Relaxed structures: Cmcm KCuO2(010) on I-42d CuInSe2(110)

4 cells of KCuO2(010) on 2 of CuInSe2(110), with [101] along [1-11]; the film is strained by +4.8% and −2.5% in the plane and −0.5% along its normal. The learned potential PET-MAD placed the film on the substrate, for up to three pairs of terminations. DFT then relaxed up to 6 Å on each side of the interface, with the rest of the substrate held and the rest of the film rigid, and the same atoms of each slab alone.

The strained slab of Cmcm KCuO2(010) alone (32 Cu, 32 K and 64 O atoms), relaxed in r2SCAN+rVV10:
128
Lattice="7.1032 0 0 2.323 13.3781 0 0 0 34.56" pbc="T T F"
K 7.386 2.488 6.561
K 4.415 5.834 6.564
K 8.548 9.179 6.562
K 5.576 12.522 6.564
O 2.769 1.65 7.414
O 4.905 3.33 7.413
O 6.903 4.993 7.413
O 1.934 6.676 7.413
O 3.931 8.34 7.414
O 6.067 10.018 7.414
O 8.063 11.684 7.414
O 3.095 13.364 7.414
Cu 3.836 2.491 8.607
Cu 7.97 5.835 8.607
Cu 4.999 9.18 8.607
Cu 9.13 12.525 8.607
Cu 1.77 0.819 8.678
Cu 5.903 4.162 8.677
Cu 2.932 7.508 8.677
Cu 7.065 10.852 8.678
O 2.831 1.668 9.87
O 4.841 3.316 9.87
O 6.965 5.01 9.869
O 1.87 6.66 9.869
O 3.993 8.356 9.87
O 6.004 10.003 9.87
O 8.125 11.701 9.87
O 3.031 13.35 9.87
K 5.32 0.819 10.901
K 2.349 4.163 10.901
K 6.483 7.505 10.901
K 3.51 10.852 10.901
K 1.772 0.816 12.133
K 5.904 4.16 12.133
K 2.933 7.505 12.133
K 7.066 10.849 12.133
O 6.383 1.663 13.162
O 1.294 3.322 13.162
O 3.412 5.007 13.162
O 5.426 6.666 13.162
O 7.544 8.352 13.162
O 2.456 10.011 13.162
O 4.574 11.696 13.162
O 6.588 13.355 13.162
Cu 5.328 0.816 14.369
Cu 7.393 2.489 14.424
Cu 2.357 4.161 14.369
Cu 4.423 5.833 14.424
Cu 6.489 7.505 14.369
Cu 8.555 9.178 14.424
Cu 3.519 10.85 14.369
Cu 5.584 12.523 14.424
O 6.34 1.639 15.631
O 1.354 3.326 15.63
O 3.369 4.984 15.631
O 5.486 6.67 15.63
O 7.502 8.328 15.631
O 2.516 10.015 15.63
O 4.531 11.673 15.631
O 6.648 13.359 15.63
K 3.84 2.485 16.663
K 7.973 5.829 16.663
K 5.002 9.174 16.663
K 9.134 12.518 16.663
K 7.389 2.488 17.899
K 4.419 5.832 17.899
K 8.551 9.177 17.899
K 5.58 12.521 17.899
O 2.779 1.649 18.929
O 4.897 3.335 18.928
O 6.912 4.994 18.929
O 1.927 6.679 18.928
O 3.941 8.338 18.929
O 6.059 10.024 18.928
O 8.073 11.683 18.929
O 3.088 13.369 18.928
Cu 3.842 2.489 20.135
Cu 7.975 5.833 20.135
Cu 5.004 9.178 20.135
Cu 9.136 12.522 20.135
Cu 1.776 0.817 20.19
Cu 5.908 4.161 20.19
Cu 2.937 7.506 20.19
Cu 7.069 10.85 20.19
O 2.84 1.653 21.396
O 4.855 3.311 21.397
O 6.972 4.998 21.396
O 1.884 6.656 21.397
O 4.001 8.342 21.396
O 6.016 10 21.397
O 8.133 11.687 21.396
O 3.046 13.345 21.397
K 5.326 0.812 22.429
K 2.355 4.157 22.429
K 6.487 7.502 22.429
K 3.517 10.846 22.429
K 1.78 0.811 23.662
K 5.912 4.155 23.662
K 2.941 7.5 23.662
K 7.074 10.844 23.662
O 6.392 1.652 24.681
O 1.288 3.319 24.682
O 3.421 4.997 24.681
O 5.42 6.664 24.682
O 7.554 8.341 24.681
O 2.449 10.008 24.682
O 4.583 11.686 24.681
O 6.582 13.353 24.682
Cu 5.332 0.808 25.876
Cu 7.396 2.482 25.944
Cu 2.361 4.153 25.876
Cu 4.425 5.826 25.944
Cu 6.493 7.497 25.876
Cu 8.557 9.171 25.944
Cu 3.522 10.842 25.876
Cu 5.587 12.515 25.944
O 6.333 1.642 27.138
O 1.368 3.304 27.137
O 3.362 4.987 27.138
O 5.501 6.649 27.137
O 7.495 8.331 27.138
O 2.53 9.993 27.137
O 4.524 11.676 27.138
O 6.662 13.338 27.137
K 3.842 2.472 27.976
K 7.975 5.816 27.976
K 5.004 9.161 27.976
K 9.136 12.505 27.976
